Relaxed point defects in BiInTe (Pnma)

Each is one defect in a periodic cell, named by the atoms that it adds and removes. Nearby atoms may have rearranged, and its site needn't be the most stable one. Unless it was free, the lattice is the bulk crystal's, which may come from another functional.

Te in place of one Bi atom (Bi31In32Te33, charge +1), relaxed in r2SCAN+rVV10:
96
Lattice="0 8.8286 -10.7853 0 -8.8286 -10.7853 -17.417 0 0" pbc="T T T"
Bi -8.131 1.104 -19.757
In -11.66 -1.12 -19.57
Te -2.976 1.106 -18.996
Te -14.399 -1.101 -18.81
In -5.716 1.106 -18.126
Bi -9.239 -1.108 -17.961
Bi -0.537 -1.093 -17.097
Bi -0.534 3.301 -17.096
In -14.438 -3.309 -16.955
In -14.426 1.097 -16.937
Te -5.66 -1.117 -16.281
Te -5.659 3.326 -16.278
Te -11.71 -3.315 -16.083
Te -11.699 1.1 -16.071
In -2.921 -1.088 -15.44
In -2.92 3.3 -15.441
Bi -16.837 -3.312 -15.314
Bi -16.82 1.102 -15.291
Bi -8.156 -3.317 -14.397
Bi -8.15 1.103 -14.408
Bi -8.155 5.527 -14.394
In -11.668 -5.522 -14.233
In -11.659 -1.108 -14.209
In -11.658 3.309 -14.209
Te -2.991 -3.343 -13.589
Te -2.987 1.105 -13.562
Te -2.99 5.549 -13.584
Te -14.424 -5.486 -13.409
Te -14.392 -1.111 -13.385
Te -14.39 3.309 -13.385
In -5.742 -3.313 -12.769
In -5.739 1.103 -12.786
In -5.742 5.522 -12.765
Bi -9.266 -5.528 -12.593
Bi -9.244 -1.103 -12.592
Bi -9.242 3.309 -12.592
Bi -0.66 -5.421 -11.8
Bi -0.662 7.63 -11.799
In -14.366 -7.727 -11.67
Bi -0.56 -1.098 -11.696
Bi -0.559 3.307 -11.695
In -14.421 -3.29 -11.499
In -14.43 1.099 -11.521
In -14.421 5.488 -11.498
Te -5.722 -5.531 -10.927
Te -5.698 -1.103 -10.918
Te -5.701 3.31 -10.918
Te -5.722 7.738 -10.921
Te -11.689 -3.315 -10.667
Te -11.693 1.099 -10.687
Te -11.688 5.521 -10.669
Te -11.734 -7.723 -10.646
Te -16.86 -7.724 -10.269
In -3.011 -5.518 -10.057
In -2.968 -1.096 -10.067
In -2.971 3.309 -10.069
In -3.011 7.734 -10.055
Bi -16.862 -3.324 -9.912
Bi -16.842 1.103 -9.894
Bi -16.864 5.532 -9.911
Bi -8.157 -3.315 -9.004
Bi -8.164 1.103 -9.018
Bi -8.155 5.521 -9.004
In -11.666 -5.501 -8.78
In -11.653 -1.097 -8.814
In -11.651 3.299 -8.817
Te -3.006 -3.315 -8.213
Te -3.012 1.107 -8.203
Te -3.006 5.526 -8.215
Te -14.405 -5.527 -8.022
Te -14.397 -1.111 -8.031
Te -14.394 3.313 -8.033
In -5.74 -3.319 -7.388
In -5.751 1.102 -7.403
In -5.74 5.524 -7.387
Bi -9.242 -5.514 -7.176
Bi -9.242 -1.102 -7.195
Bi -9.242 3.307 -7.195
Bi -0.559 -1.111 -6.329
Bi -0.559 3.32 -6.331
In -14.438 -3.321 -6.169
In -14.456 1.101 -6.17
Te -5.715 -1.106 -5.536
Te -5.714 3.312 -5.536
Te -11.711 -3.314 -5.297
Te -11.726 1.099 -5.306
In -2.982 -1.104 -4.717
In -2.982 3.307 -4.719
Bi -16.835 -3.309 -4.528
Bi -16.862 1.105 -4.538
Bi -8.181 1.102 -3.631
In -11.671 -1.109 -3.445
Te -3.03 1.102 -2.85
Te -14.426 -1.141 -2.618
In -5.758 1.101 -2.022
Bi -9.27 -1.094 -1.805

Bi in place of one Te atom (Bi33In32Te31, charge -1), relaxed in r2SCAN+rVV10:
96
Lattice="0 8.8286 -10.7853 0 -8.8286 -10.7853 -17.417 0 0" pbc="T T T"
In -11.63 -1.003 -19.677
Bi -8.224 1.099 -19.709
Te -3.029 1.1 -18.997
Te -14.367 -1.117 -18.768
In -5.759 1.103 -18.176
Bi -9.301 -1.135 -17.916
Bi -0.559 -1.106 -17.08
Bi -0.559 3.31 -17.082
In -14.436 -3.291 -16.886
In -14.447 1.097 -16.938
Te -5.694 -1.1 -16.297
Te -5.698 3.308 -16.298
Te -11.713 1.106 -16.062
Te -11.704 -3.306 -16.045
In -2.966 -1.108 -15.455
In -2.968 3.313 -15.456
Bi -16.853 -3.308 -15.27
Bi -16.845 1.103 -15.29
Bi -8.171 -3.292 -14.416
Bi -8.16 1.101 -14.411
Bi -8.162 5.5 -14.414
In -11.707 -5.506 -14.174
In -11.676 -1.091 -14.192
In -11.672 3.304 -14.193
Te -3.03 -3.313 -13.576
Te -3.013 1.102 -13.587
Te -3.027 5.517 -13.578
Te -14.438 -5.509 -13.391
Te -14.409 -1.095 -13.378
Te -14.405 3.301 -13.377
In -5.769 -3.315 -12.779
In -5.748 1.098 -12.786
In -5.764 5.516 -12.775
Bi -9.271 -5.501 -12.591
Bi -9.252 -1.098 -12.588
Bi -9.247 3.304 -12.59
Bi -0.557 -5.524 -11.685
Bi -0.562 -1.105 -11.68
Bi -0.563 3.311 -11.68
Bi -0.559 7.727 -11.686
In -14.344 -7.727 -11.454
In -14.437 -3.32 -11.522
In -14.442 1.103 -11.507
In -14.439 5.523 -11.519
Bi -11.509 -7.73 -10.881
Te -5.733 -5.52 -10.905
Te -5.719 -1.107 -10.912
Te -5.717 3.305 -10.914
Te -5.732 7.722 -10.905
Te -11.718 5.494 -10.652
Te -11.718 -3.289 -10.649
Te -11.712 1.104 -10.65
In -2.985 -5.524 -10.08
In -2.984 -1.107 -10.069
In -2.984 3.316 -10.068
In -2.985 7.725 -10.079
Bi -16.827 -7.727 -9.907
Bi -16.847 -3.316 -9.888
Bi -16.855 1.102 -9.881
Bi -16.849 5.519 -9.887
Bi -8.188 -3.322 -8.974
Bi -8.174 1.102 -8.986
Bi -8.189 5.525 -8.971
In -11.629 -5.625 -8.895
In -11.684 -1.105 -8.788
In -11.686 3.316 -8.79
Te -3.027 -3.316 -8.21
Te -3.026 1.104 -8.205
Te -3.03 5.52 -8.203
Te -14.366 -5.513 -7.982
Te -14.409 -1.1 -7.947
Te -14.41 3.31 -7.948
In -5.758 -3.319 -7.381
In -5.754 1.1 -7.376
In -5.762 5.523 -7.374
Bi -9.264 -1.102 -7.17
Bi -9.268 3.305 -7.17
Bi -9.297 -5.492 -7.135
Bi -0.565 -1.105 -6.277
Bi -0.567 3.31 -6.277
In -14.434 -3.334 -6.107
In -14.448 1.104 -6.085
Te -5.71 -1.108 -5.515
Te -5.712 3.306 -5.515
Te -11.703 -3.312 -5.261
Te -11.718 1.106 -5.245
In -2.98 -1.106 -4.657
In -2.981 3.313 -4.656
Bi -16.849 -3.318 -4.486
Bi -16.867 1.102 -4.47
Bi -8.192 1.103 -3.609
In -11.707 -1.111 -3.388
Te -3.044 1.102 -2.794
Te -14.437 -1.117 -2.604
In -5.783 1.101 -1.982
Bi -9.269 -1.12 -1.805
